Relaxed structures from a DFT study of one Kr atom in amorphous SiO2

They can include metastable forms, forms that only their symmetry keeps from distorting, and reference structures, such as a clean host or a free molecule. Many lattices were held, and may come from another functional. Learned potentials proposed many of the starting structures, and made any amorphous part.

A cell of the film with one added Kr (1 Kr, 72 O and 36 Si atoms), relaxed in r2SCAN+rVV10:
109
Lattice="11.3752 -0.1831 0.0838 -0.1831 11.777 0.3769 0.0838 0.3769 11.9592" pbc="T T T"
O 2.45 0.172 0.289
Si 6.571 1.877 0.272
Si 2.947 10.487 0.507
Si 1.826 1.61 0.704
O 10.871 10.855 0.671
O 5.268 1.693 1.214
O 7.771 2.39 1.201
Si 3.94 5.639 1.316
O 0.389 1.673 1.436
O 4.561 4.189 1.639
O 2.808 2.282 1.792
Si 9.659 5.677 1.763
O 5.005 6.687 1.903
O 3.475 9.963 1.922
O 2.479 5.837 1.961
O 9.103 9.674 2.005
Si 4.333 2.668 2.111
O 11.225 5.496 2.13
Si 10.577 10.306 2.176
O 8.802 4.456 2.383
O 9.117 7.044 2.377
O 6.846 8.425 2.451
Si 8.332 2.931 2.606
O 0.255 9.357 2.567
Si 8.431 8.429 2.752
Si 10.988 1.266 2.913
O 9.561 1.969 2.943
Si 1.193 5.853 2.931
Si 5.673 7.508 3.092
O 10.611 11.436 3.345
Si 3.723 9.771 3.485
O 4.66 2.547 3.695
O 7.25 2.816 3.807
O 1.158 7.234 3.779
O 4.555 8.424 3.792
O 1.329 4.602 3.959
Si 0.919 8.825 3.954
O 4.6 11.016 4.025
O 0.422 2.094 4.076
O 6.303 6.552 4.234
O 2.303 9.621 4.232
O 8.737 8.649 4.312
Si 5.944 2.384 4.678
Si 0.42 3.557 4.787
O 10.294 3.998 4.975
O 7.078 10.51 5.054
O 5.984 0.874 5.249
O -0.019 9.139 5.21
O 8.612 6.043 5.35
Si 5.593 11.095 5.304
Si 7.114 6.625 5.635
Si 8.025 9.324 5.582
O 5.856 3.276 6.025
Si 9.441 4.843 6.055
O 7.157 8.124 6.249
O 0.975 3.363 6.289
O 4.972 10.146 6.456
O 9.187 9.829 6.57
O 8.344 3.872 6.744
Si 10.737 9.374 6.717
O 6.417 5.699 6.752
Si 6.766 4.14 7.043
O 10.455 5.469 7.141
O 2.702 11.084 7.159
O 0.106 10.823 7.28
O 2.973 8.463 7.389
Si 3.749 9.9 7.466
Si 0.639 2.59 7.649
O 10.842 8.087 7.676
O 1.515 1.25 7.752
O 10.442 1.93 7.87
O 1.341 6.471 8.046
Si 1.389 11.432 8.035
Si 11.106 6.564 8.132
O 6.532 3.877 8.607
Si 2.524 7.439 8.584
O 0.946 3.548 8.92
O 4.294 9.994 8.965
O 3.857 6.698 9.129
Kr 4.315 1.691 9.159
Si 9.956 1.278 9.274
O 8.373 0.961 9.364
O 1.596 10.766 9.495
O 10.38 6.456 9.57
O 1.832 8.191 9.851
O 10.565 11.67 9.956
Si 6.915 4.491 10.059
O 6.478 10.696 10.119
O 8.524 4.71 10.204
O 6.141 5.904 10.263
Si 0.405 3.379 10.446
Si 4.813 6.815 10.444
Si 5.078 9.937 10.351
O 10.472 2.222 10.492
Si 1.246 9.536 10.487
Si 9.865 5.473 10.737
O 5.245 8.363 10.73
O 11.011 9.304 10.847
Si 7.517 11.694 10.816
O 6.397 3.394 11.12
O 11.16 4.559 11.104
Si 10.281 10.705 11.234
O 1.66 2.854 11.318
O 8.676 10.713 11.394
O 4.293 10.808 11.463
O 7.011 0.817 11.588
O 3.939 6.258 11.686
O 1.953 9.798 11.91
O 9.51 6.2 12.127

A cell of the film with one added Kr (1 Kr, 72 O and 36 Si atoms), relaxed in r2SCAN+rVV10:
109
Lattice="11.3752 -0.1831 0.0838 -0.1831 11.777 0.3769 0.0838 0.3769 11.9592" pbc="T T T"
O 2.455 0.203 0.279
Si 6.558 1.876 0.271
Si 2.959 10.521 0.502
Si 1.823 1.632 0.71
O 10.882 10.853 0.668
O 5.273 1.675 1.234
O 7.759 2.434 1.175
Si 3.947 5.629 1.331
O 0.391 1.666 1.448
O 4.576 4.178 1.632
Si 9.649 5.67 1.736
O 2.808 2.292 1.802
O 5.014 6.667 1.931
O 3.505 9.996 1.911
O 11.231 5.521 2.042
O 2.489 5.815 1.984
O 9.112 9.652 1.978
Si 4.337 2.663 2.119
Si 10.584 10.283 2.164
O 8.838 4.441 2.399
O 9.112 7.027 2.373
O 6.853 8.421 2.435
Si 8.335 2.923 2.593
O 0.255 9.328 2.557
Si 8.436 8.419 2.74
Si 10.974 1.233 2.91
O 9.542 1.928 2.913
Si 1.164 5.83 2.899
Si 5.69 7.508 3.099
O 10.608 11.403 3.339
Si 3.731 9.774 3.474
O 4.661 2.549 3.705
O 7.253 2.801 3.792
O 1.119 7.197 3.773
O 4.578 8.439 3.785
O 1.231 4.543 3.885
Si 0.917 8.795 3.944
O 4.587 11.025 4.037
O 0.383 2.037 4.099
O 6.34 6.575 4.249
O 2.309 9.582 4.203
O 8.747 8.653 4.298
Si 5.954 2.379 4.677
Si 0.383 3.51 4.785
O 10.258 3.934 5.014
O 7.076 10.504 5.045
O 0.002 9.134 5.212
O 5.988 0.871 5.257
Si 5.593 11.091 5.306
O 8.633 6.022 5.355
Si 7.15 6.632 5.65
Si 8.046 9.336 5.571
Kr 3.485 5.659 5.721
O 5.885 3.288 6.012
Si 9.445 4.825 6.084
O 0.99 3.341 6.273
O 7.206 8.13 6.265
O 9.213 9.866 6.54
O 4.976 10.128 6.451
Si 10.757 9.393 6.71
O 8.352 3.878 6.815
O 6.46 5.713 6.778
Si 6.766 4.143 7.06
O 10.483 5.474 7.133
O 2.725 11.104 7.159
O 0.133 10.839 7.274
O 2.946 8.487 7.42
Si 3.755 9.907 7.47
Si 0.668 2.589 7.652
O 10.832 8.107 7.678
O 1.566 1.264 7.793
O 10.474 1.913 7.864
Si 1.414 11.444 8.041
O 1.317 6.494 8.097
Si 11.084 6.582 8.14
O 6.455 3.859 8.608
Si 2.516 7.453 8.614
O 0.952 3.565 8.915
O 4.315 10.01 8.96
O 3.855 6.71 9.141
Si 9.975 1.272 9.268
O 8.39 0.962 9.362
O 1.612 10.757 9.493
O 10.308 6.465 9.553
O 1.852 8.192 9.9
O 10.578 11.661 9.953
Si 6.866 4.472 10.055
O 6.489 10.704 10.123
O 8.481 4.677 10.184
O 6.125 5.902 10.274
Si 0.402 3.398 10.439
Si 5.085 9.954 10.352
O 10.488 2.217 10.486
Si 4.807 6.828 10.459
Si 1.258 9.545 10.505
Si 9.811 5.463 10.714
O 5.238 8.38 10.743
Si 7.531 11.7 10.818
O 11.022 9.301 10.854
O 6.337 3.37 11.107
O 11.124 4.573 11.074
Si 10.289 10.702 11.234
O 1.65 2.895 11.336
O 8.686 10.714 11.391
O 4.291 10.854 11.438
O 7.028 0.82 11.594
O 3.938 6.275 11.706
O 1.96 9.827 11.926
O 9.443 6.179 12.108

A cell of the film with one added Kr (1 Kr, 72 O and 36 Si atoms), relaxed in r2SCAN+rVV10:
109
Lattice="11.3752 -0.1831 0.0838 -0.1831 11.777 0.3769 0.0838 0.3769 11.9592" pbc="T T T"
Si 6.572 1.887 0.28
O 2.403 0.138 0.366
Si 2.921 10.474 0.516
Si 1.807 1.603 0.717
O 10.885 10.848 0.65
O 5.266 1.692 1.217
O 7.75 2.458 1.202
Si 3.933 5.645 1.316
O 0.367 1.707 1.438
O 4.567 4.193 1.607
O 2.802 2.298 1.779
Si 9.683 5.689 1.753
O 5.024 6.693 1.861
O 3.52 9.918 1.893
O 2.504 5.834 2.023
O 9.119 9.674 1.974
Si 4.328 2.679 2.098
O 11.25 5.523 2.12
Si 10.59 10.308 2.16
O 8.844 4.468 2.393
O 9.13 7.051 2.369
O 6.862 8.43 2.451
Si 8.329 2.959 2.612
O 0.268 9.367 2.572
Si 8.45 8.438 2.737
Si 10.965 1.272 2.91
O 9.527 1.954 2.944
Si 1.194 5.861 2.958
Si 5.69 7.493 3.066
O 10.61 11.44 3.326
Si 3.757 9.752 3.463
O 4.652 2.576 3.685
O 7.243 2.865 3.812
O 1.16 7.245 3.8
O 4.573 8.398 3.785
O 1.293 4.61 3.988
Si 0.94 8.84 3.958
O 4.648 10.997 3.983
O 0.401 2.091 4.077
O 6.322 6.511 4.184
O 2.334 9.629 4.209
O 8.782 8.683 4.288
Si 5.935 2.413 4.671
Si 0.4 3.544 4.806
O 10.265 3.961 5.004
O 7.119 10.549 5.063
O 5.981 0.894 5.215
O 0.022 9.165 5.226
Si 5.619 11.11 5.278
O 8.616 6.044 5.35
Si 7.109 6.622 5.595
Si 8.051 9.335 5.557
O 5.839 3.29 6.028
Si 9.429 4.84 6.07
O 7.132 8.139 6.157
O 0.977 3.333 6.298
O 4.976 10.172 6.428
O 9.208 9.792 6.576
O 6.398 5.725 6.728
Si 10.767 9.365 6.737
O 8.32 3.901 6.786
Si 6.734 4.168 7.049
O 10.472 5.468 7.126
O 2.707 11.099 7.176
O 0.116 10.823 7.31
O 2.995 8.477 7.369
Si 3.766 9.917 7.45
Si 0.638 2.577 7.668
O 10.893 8.068 7.687
O 1.543 1.257 7.822
O 10.446 1.888 7.858
O 1.395 6.455 7.997
Si 11.159 6.533 8.121
Si 1.401 11.435 8.068
O 6.465 3.926 8.612
Si 2.549 7.445 8.556
O 0.892 3.563 8.932
O 4.328 9.999 8.941
O 3.88 6.718 9.122
Kr 8.021 8.198 9.224
Si 9.948 1.231 9.255
O 8.362 0.933 9.358
O 1.609 10.754 9.521
O 10.493 6.363 9.58
O 1.834 8.179 9.823
O 10.55 11.617 9.926
Si 6.879 4.506 10.072
O 8.493 4.743 10.199
O 6.442 10.723 10.179
O 6.095 5.903 10.345
Si 5.039 9.965 10.365
O 10.461 2.158 10.486
Si 0.376 3.334 10.461
Si 4.774 6.835 10.477
Si 1.248 9.51 10.491
Si 9.868 5.443 10.745
O 5.166 8.395 10.787
O 11.012 9.273 10.85
Si 7.519 11.694 10.845
O 6.38 3.362 11.093
O 11.102 4.474 11.178
Si 10.28 10.678 11.227
O 1.652 2.8 11.298
O 8.677 10.698 11.399
O 4.222 10.882 11.417
O 7.057 0.824 11.633
O 3.862 6.277 11.693
O 1.949 9.759 11.922
O 9.525 6.215 12.117

A cell of the film with one added Kr (1 Kr, 72 O and 36 Si atoms), relaxed in r2SCAN+rVV10:
109
Lattice="11.3752 -0.1831 0.0838 -0.1831 11.777 0.3769 0.0838 0.3769 11.9592" pbc="T T T"
Si 6.441 1.905 0.216
O 2.392 0.169 0.349
Si 2.912 10.498 0.54
Si 1.736 1.614 0.691
O 10.941 10.855 0.668
O 5.119 1.618 1.109
O 7.459 2.715 1.153
Si 3.962 5.622 1.308
O 0.301 1.677 1.422
O 4.56 4.143 1.477
O 2.713 2.359 1.741
Si 9.743 5.591 1.818
O 5.143 6.577 1.834
O 9.348 9.413 1.888
O 3.512 9.977 1.926
Si 4.266 2.661 2.016
O -0.033 5.656 1.96
O 2.595 5.843 2.12
Si 10.705 10.234 2.16
O 7.005 8.315 2.293
O 9.006 4.301 2.445
Si 8.231 2.897 2.544
O 9.248 1.659 2.608
O 9.22 6.879 2.609
O 0.471 9.407 2.614
Si 8.555 8.324 2.743
Si 10.768 1.209 2.803
Si 1.227 5.815 2.966
Si 5.829 7.439 2.981
O 10.571 11.371 3.313
Si 3.854 9.7 3.456
O 4.658 2.607 3.587
O 4.729 8.371 3.668
O 7.247 2.818 3.83
O 1.109 7.177 3.837
O 1.281 4.53 3.959
Si 1.037 8.786 4.008
O 4.754 10.944 3.959
O 11.329 2.016 4.078
O 6.47 6.548 4.17
O 8.723 8.787 4.267
O 2.496 9.43 4.288
Kr 2.366 0.686 4.443
Si 5.886 2.44 4.639
Si 0.253 3.581 4.765
O 10.229 4.19 5.006
O 5.841 0.942 5.245
O 0.1 9.178 5.249
O 7.151 10.692 5.187
Si 5.607 11.144 5.319
O 8.669 6.251 5.552
Si 7.121 6.738 5.643
Si 8.056 9.426 5.578
O 5.766 3.38 5.953
O 0.846 3.247 6.229
Si 9.398 4.943 6.153
O 7.098 8.26 6.188
O 4.922 10.176 6.419
O 9.258 9.835 6.561
O 8.241 3.958 6.708
O 6.34 5.811 6.702
Si 10.793 9.351 6.748
Si 6.662 4.242 6.984
O 10.417 5.389 7.316
O 2.94 8.479 7.401
O 0.166 10.752 7.396
O 2.744 11.113 7.355
Si 3.768 9.891 7.498
Si 0.547 2.552 7.64
O 10.806 8.032 7.669
O 1.482 1.259 7.839
O 10.364 1.847 7.85
O 1.311 6.474 8.124
Si 11.071 6.547 8.229
Si 1.398 11.437 8.176
O 6.412 3.984 8.544
Si 2.501 7.462 8.607
O 0.806 3.559 8.887
O 4.401 9.904 8.96
O 3.843 6.735 9.145
Si 9.889 1.215 9.265
O 8.31 0.901 9.376
O 10.33 6.492 9.668
O 1.599 10.82 9.658
O 1.83 8.228 9.873
Si 6.806 4.492 10.033
O 10.517 11.62 9.957
O 8.413 4.736 10.235
O 6.467 10.669 10.258
Si 0.299 3.354 10.423
O 6.048 5.892 10.352
Si 5.054 9.928 10.411
O 10.38 2.182 10.473
Si 4.742 6.836 10.498
Si 1.236 9.534 10.573
Si 9.768 5.471 10.789
O 5.189 8.367 10.845
O 6.249 3.28 10.944
O 10.998 9.279 10.895
Si 7.511 11.686 10.905
O 11.042 4.512 11.12
O 1.562 2.808 11.272
Si 10.278 10.69 11.272
O 4.201 10.861 11.422
O 8.684 10.731 11.488
O 7.073 0.844 11.686
O 3.803 6.312 11.708
O 1.938 9.753 12.005
O 9.451 6.173 12.211

A cell of the film with one added Kr (1 Kr, 72 O and 36 Si atoms), relaxed in r2SCAN+rVV10:
109
Lattice="11.3752 -0.1831 0.0838 -0.1831 11.777 0.3769 0.0838 0.3769 11.9592" pbc="T T T"
O 2.514 0.194 0.2
Si 6.613 1.845 0.289
Si 2.978 10.492 0.442
Si 1.923 1.611 0.716
O 10.837 10.806 0.707
O 7.853 2.397 1.142
O 5.357 1.683 1.293
Si 3.927 5.628 1.279
O 0.48 1.618 1.421
O 4.525 4.163 1.572
Si 9.658 5.729 1.717
O 2.883 2.182 1.875
O 2.467 5.828 1.935
O 5.014 6.649 1.876
O 3.48 9.947 1.858
Si 4.387 2.666 2.142
O 11.207 5.518 2.143
O 8.993 9.775 2.108
Si 10.503 10.338 2.226
O 8.749 4.54 2.333
O 9.122 7.128 2.261
Si 8.388 2.982 2.54
O 6.804 8.402 2.537
O 0.145 9.356 2.614
O 9.701 2.132 2.834
Si 8.399 8.445 2.778
Si 11.058 1.309 2.894
Si 1.191 5.869 2.924
Si 5.614 7.463 3.105
Si 3.695 9.745 3.424
O 10.581 11.495 3.366
O 4.73 2.631 3.725
O 7.323 2.779 3.745
O 1.176 7.259 3.756
O 4.447 8.357 3.753
O 4.638 10.947 3.942
O 1.333 4.637 3.977
Si 0.893 8.838 3.957
O 0.489 2.119 4.07
O 2.265 9.677 4.165
O 6.181 6.485 4.26
O 8.761 8.545 4.342
Si 6.038 2.345 4.647
Si 0.447 3.57 4.808
O 10.308 3.983 4.987
O 7.084 10.39 5.045
O 6.005 0.809 5.134
Si 5.609 11.024 5.234
O 8.52 5.943 5.258
O 0.003 9.116 5.258
Si 7.043 6.533 5.624
Si 8.023 9.209 5.605
Kr 9.071 0.921 5.745
O 6.041 3.156 6.043
Si 9.462 4.877 6.031
O 0.988 3.372 6.319
O 7.124 8.025 6.252
O 4.947 10.109 6.389
O 9.171 9.674 6.63
O 6.392 5.609 6.769
Si 10.761 9.386 6.754
O 8.452 3.94 6.884
O 10.5 5.662 6.979
Si 6.841 4.082 7.09
O 2.678 11.048 7.094
O 0.06 10.923 7.228
O 2.984 8.441 7.387
Si 3.744 9.885 7.423
Si 0.738 2.609 7.708
O 1.605 1.256 7.774
O 11.006 8.181 7.795
O 10.548 1.986 8.021
Si 1.391 11.436 7.99
O 1.37 6.435 8.058
Si 11.151 6.603 8.11
O 6.54 3.798 8.637
Si 2.557 7.409 8.581
O 4.329 10.032 8.904
O 1.096 3.557 8.972
O 3.903 6.674 9.098
Si 10.064 1.297 9.402
O 1.584 10.699 9.415
O 8.471 1.012 9.486
O 10.34 6.397 9.489
O 1.879 8.149 9.865
O 10.611 11.646 10.015
Si 6.922 4.434 10.081
O 6.513 10.74 10.069
O 8.536 4.639 10.241
O 6.164 5.862 10.271
Si 5.122 9.949 10.284
Si 4.852 6.809 10.416
Si 0.536 3.42 10.497
Si 1.256 9.503 10.451
O 10.652 2.198 10.615
O 5.299 8.368 10.649
Si 9.881 5.447 10.705
O 11.028 9.257 10.847
Si 7.559 11.684 10.84
O 6.374 3.333 11.126
O 11.216 4.595 11.078
Si 10.293 10.648 11.258
O 1.799 2.975 11.404
O 8.683 10.641 11.385
O 4.324 10.807 11.399
O 7.032 0.765 11.633
O 3.948 6.293 11.657
O 1.962 9.825 11.861
O 9.548 6.22 12.074

A cell of the film with one added Kr (1 Kr, 72 O and 36 Si atoms), relaxed in r2SCAN+rVV10:
109
Lattice="11.7281 0.0129 -0.0083 0.0129 11.4017 0.174 -0.0083 0.174 11.5722" pbc="T T T"
Si 3.399 1.827 0.225
Si 11.467 8.78 0.225
Si 2.357 10.305 0.249
O 2.465 0.518 0.262
O 3.643 5.276 0.399
Si 5.247 5.379 0.514
O 0.789 9.96 0.501
O 8.784 6.444 0.842
O 7.835 11.153 0.937
O 11.369 3.282 1.022
O 3.215 9.465 1.351
O 10.857 8.038 1.542
O 5.848 9.44 1.538
O 3.831 2.449 1.666
Si 9.36 7.497 1.932
Si 7.331 9.975 1.926
O 8.356 8.748 2.035
O 5.478 5.631 2.1
Si 4.469 9.842 2.301
Si 0.067 3.679 2.527
O 4.371 11.425 2.488
Si 4.499 1.518 2.817
O 1.601 3.266 2.779
O 11.643 5.282 2.881
O 6.081 1.776 3.049
O 8.702 1.379 3.323
O 9.476 6.692 3.334
O 7.172 10.675 3.381
O 10.809 2.87 3.476
Si 4.917 5.55 3.631
Si 7.237 0.806 3.68
O 3.833 4.368 3.792
O 4.46 9.285 3.804
Kr 0.486 11.002 3.882
Si 2.699 3.234 3.972
Si 10.805 6.06 4.031
O 3.549 1.841 4.09
Si 9.415 2.566 4.172
O 8.32 3.771 4.184
O 4.15 6.833 4.236
O 6.253 5.406 4.522
O 11.508 7.314 4.801
Si 4.112 8.256 4.986
O 10.492 4.99 5.224
O 7.032 0.804 5.275
O 1.819 3.36 5.319
Si 7.305 4.457 5.256
O 2.64 8.637 5.554
O 9.737 2.112 5.684
O 6.432 3.305 5.981
O 9.606 8.832 5.975
Si 10.926 7.911 6.206
O 5.117 8.332 6.261
O 8.172 5.276 6.361
Si 6.668 1.795 6.491
Si 9.767 5.282 6.664
Si 2.066 3.693 6.865
O 2.257 5.304 6.935
O 9.351 11.148 6.895
Si 9.372 1.303 7.034
O 0.407 8.672 6.952
Si 2.015 8.817 7.036
O 5.324 1.238 7.14
O 10.337 6.711 7.131
O 7.198 9.567 7.135
Si 8.814 9.661 7.122
O 3.392 2.984 7.402
O 7.905 1.781 7.539
Si 5.812 8.862 7.627
O 2.385 10.226 7.739
O 0.845 3.228 7.8
O 10.112 4.199 7.795
O 2.708 7.67 7.984
O 10.499 1.635 8.134
Si 4.374 2.007 8.19
Si 2.238 6.163 8.295
Si 11.112 3.102 8.437
O 4.873 9.902 8.466
O 9.31 9.144 8.581
O 6.144 7.634 8.655
O 0.715 6.242 8.835
O 3.561 0.797 8.894
Si 3.46 10.583 8.911
O 5.32 2.935 9.142
O 3.088 5.38 9.434
O 11.187 3.269 10.032
O 7.898 6.112 9.986
O 8.49 11.203 10.042
Si 6.827 7.339 10.099
Si 8.879 9.623 10.059
O 2.902 10.066 10.347
Si 0.27 6.407 10.372
O 10.437 6.167 10.45
O 7.621 8.705 10.556
O 7.327 2.038 10.7
Si 5.89 2.745 10.655
O 2.696 3.192 10.937
Si 2.631 4.813 10.899
O 0.57 7.898 10.899
O 10.148 9.488 11.03
Si 8.332 0.847 11.11
Si 9.031 5.74 11.08
O 4.867 1.625 11.24
O 1.149 5.355 11.236
O 5.773 6.833 11.229
Si 10.34 3.097 11.402
O 9.105 4.165 11.422
O 9.722 1.598 11.501
O 5.88 4.164 11.472

A cell of the film with one added Kr (1 Kr, 72 O and 36 Si atoms), relaxed in r2SCAN+rVV10:
109
Lattice="11.7281 0.0129 -0.0083 0.0129 11.4017 0.174 -0.0083 0.174 11.5722" pbc="T T T"
Si 3.383 1.853 0.229
Si 11.442 8.794 0.247
Si 2.314 10.358 0.229
O 2.419 0.567 0.27
O 3.651 5.27 0.377
Si 5.249 5.384 0.511
O 0.768 9.968 0.548
O 8.757 6.413 0.844
O 7.853 11.153 0.933
O 11.357 3.224 1.028
O 3.244 9.546 1.276
O 10.808 8.026 1.54
O 5.841 9.469 1.495
O 3.848 2.466 1.666
Si 9.316 7.475 1.933
Si 7.324 9.976 1.909
O 8.319 8.729 2.025
O 5.467 5.668 2.094
O 4.362 0.041 2.343
Si 4.471 9.87 2.267
Kr 2.019 7.072 2.387
Si 0.048 3.627 2.531
Si 4.51 1.54 2.826
O 1.612 3.329 2.761
O 11.488 5.208 2.857
O 6.095 1.776 3.077
O 9.411 6.686 3.348
O 8.72 1.318 3.353
O 7.149 10.659 3.369
O 10.875 2.747 3.502
Si 4.973 5.548 3.644
Si 7.238 0.778 3.697
O 4.432 9.245 3.741
O 3.845 4.405 3.79
Si 2.705 3.276 3.96
Si 10.735 6.027 4.031
O 3.549 1.879 4.087
Si 9.466 2.492 4.191
O 8.396 3.717 4.187
O 4.313 6.816 4.378
O 6.34 5.321 4.458
O 11.459 7.285 4.779
Si 4.148 8.284 4.995
Si 7.363 4.397 5.244
O 10.495 4.96 5.24
O 7.037 0.748 5.293
O 1.815 3.394 5.301
O 2.648 8.617 5.527
O 9.772 2.071 5.713
O 6.481 3.256 5.972
O 9.581 8.806 5.991
Si 10.912 7.893 6.194
O 5.124 8.477 6.276
O 8.189 5.234 6.368
Si 6.693 1.753 6.505
Si 9.78 5.259 6.682
Si 2.074 3.714 6.849
O 2.228 5.327 6.928
O 0.408 8.669 6.903
O 9.416 11.118 6.932
Si 2.016 8.819 7.003
Si 9.407 1.272 7.067
O 10.345 6.694 7.136
O 5.337 1.236 7.161
O 7.213 9.625 7.207
Si 8.831 9.65 7.155
O 3.425 3.027 7.357
O 7.929 1.734 7.554
Si 5.81 8.933 7.668
O 2.393 10.239 7.683
O 0.872 3.216 7.794
O 10.135 4.184 7.816
O 2.701 7.687 7.974
O 10.526 1.624 8.168
Si 4.372 2.036 8.174
Si 2.221 6.184 8.29
Si 11.145 3.091 8.448
O 4.859 9.948 8.522
O 9.33 9.111 8.606
O 6.132 7.67 8.66
O 0.704 6.274 8.84
O 3.513 0.843 8.857
Si 3.42 10.627 8.889
O 5.309 2.956 9.143
O 3.072 5.392 9.421
O 11.23 3.271 10.041
O 7.888 6.11 9.973
O 8.462 11.193 10.021
Si 6.822 7.342 10.094
Si 8.875 9.619 10.068
O 2.798 10.132 10.305
Si 0.256 6.432 10.376
O 10.424 6.183 10.454
O 7.624 8.696 10.57
O 7.307 2.027 10.697
Si 5.877 2.749 10.655
O 2.679 3.21 10.935
Si 2.62 4.829 10.887
O 0.543 7.926 10.904
Si 8.322 0.84 11.088
Si 9.02 5.732 11.07
O 10.135 9.53 11.054
O 4.839 1.632 11.226
O 1.142 5.38 11.236
O 5.767 6.834 11.22
Si 10.346 3.081 11.385
O 9.116 4.154 11.393
O 9.719 1.586 11.453
O 5.888 4.162 11.485

A cell of the film with one added Kr (1 Kr, 72 O and 36 Si atoms), relaxed in r2SCAN+rVV10:
109
Lattice="11.7281 0.0129 -0.0083 0.0129 11.4017 0.174 -0.0083 0.174 11.5722" pbc="T T T"
O 2.457 0.536 0.233
Si 3.394 1.843 0.195
Si 11.461 8.795 0.191
Si 2.349 10.324 0.214
O 3.638 5.291 0.371
Si 5.244 5.393 0.481
O 0.782 9.976 0.466
O 8.786 6.454 0.808
O 7.839 11.158 0.904
O 11.37 3.284 0.99
O 3.207 9.484 1.316
O 10.852 8.055 1.511
O 5.842 9.454 1.502
O 3.832 2.463 1.635
Si 9.357 7.507 1.9
Si 7.327 9.983 1.893
O 8.348 8.753 2.006
O 5.478 5.648 2.066
O 4.357 0.038 2.279
Si 4.463 9.857 2.265
Si 0.069 3.686 2.495
O 1.602 3.273 2.747
Si 4.501 1.531 2.785
O 11.645 5.29 2.845
O 6.085 1.784 3.016
O 8.707 1.382 3.294
O 9.478 6.7 3.3
O 7.169 10.683 3.347
O 10.813 2.878 3.446
Si 7.238 0.812 3.649
Si 4.921 5.564 3.597
O 3.832 4.386 3.755
O 4.451 9.299 3.767
Si 2.702 3.248 3.939
Kr 0.383 10.989 3.875
Si 10.811 6.072 3.995
O 3.555 1.857 4.06
Si 9.42 2.572 4.14
O 8.326 3.778 4.146
O 4.162 6.847 4.209
O 6.258 5.409 4.485
O 11.509 7.329 4.764
Si 4.108 8.273 4.952
O 7.033 0.81 5.243
Si 7.312 4.463 5.219
O 10.501 5.003 5.19
O 1.821 3.375 5.286
O 2.632 8.643 5.517
O 9.74 2.124 5.654
O 6.44 3.312 5.947
O 9.604 8.844 5.938
Si 10.925 7.926 6.168
O 5.109 8.363 6.23
O 8.18 5.284 6.322
Si 6.672 1.803 6.459
Si 9.774 5.294 6.628
Si 2.069 3.706 6.833
O 2.254 5.318 6.904
O 0.404 8.694 6.912
O 9.359 11.157 6.864
Si 9.377 1.312 7.003
Si 2.013 8.83 7
O 5.326 1.25 7.108
O 10.34 6.725 7.095
O 7.198 9.583 7.106
Si 8.815 9.673 7.088
O 3.399 3.002 7.366
O 7.909 1.786 7.507
Si 5.811 8.881 7.597
O 2.389 10.24 7.699
O 0.851 3.236 7.768
O 10.121 4.213 7.761
O 2.703 7.684 7.951
O 10.502 1.648 8.104
Si 4.377 2.022 8.155
Si 2.235 6.178 8.264
Si 11.117 3.114 8.405
O 4.873 9.917 8.441
O 9.309 9.153 8.547
O 6.142 7.647 8.618
O 0.712 6.257 8.803
O 3.557 0.813 8.857
Si 3.457 10.6 8.876
O 5.322 2.947 9.11
O 3.085 5.397 9.405
O 11.191 3.283 10.001
O 7.893 6.12 9.954
Si 8.875 9.633 10.023
O 8.484 11.214 10.006
Si 6.823 7.348 10.063
Si 0.265 6.422 10.339
O 2.892 10.087 10.311
O 10.432 6.18 10.413
O 7.617 8.714 10.52
Si 5.887 2.757 10.625
O 7.322 2.046 10.675
O 2.69 3.208 10.908
Si 2.627 4.83 10.87
O 0.564 7.913 10.867
Si 9.028 5.75 11.046
O 10.141 9.501 10.997
Si 8.331 0.856 11.076
O 4.858 1.638 11.204
O 1.144 5.371 11.206
O 5.766 6.845 11.192
Si 10.341 3.106 11.368
O 5.876 4.175 11.441
O 9.108 4.176 11.39
O 9.722 1.607 11.462
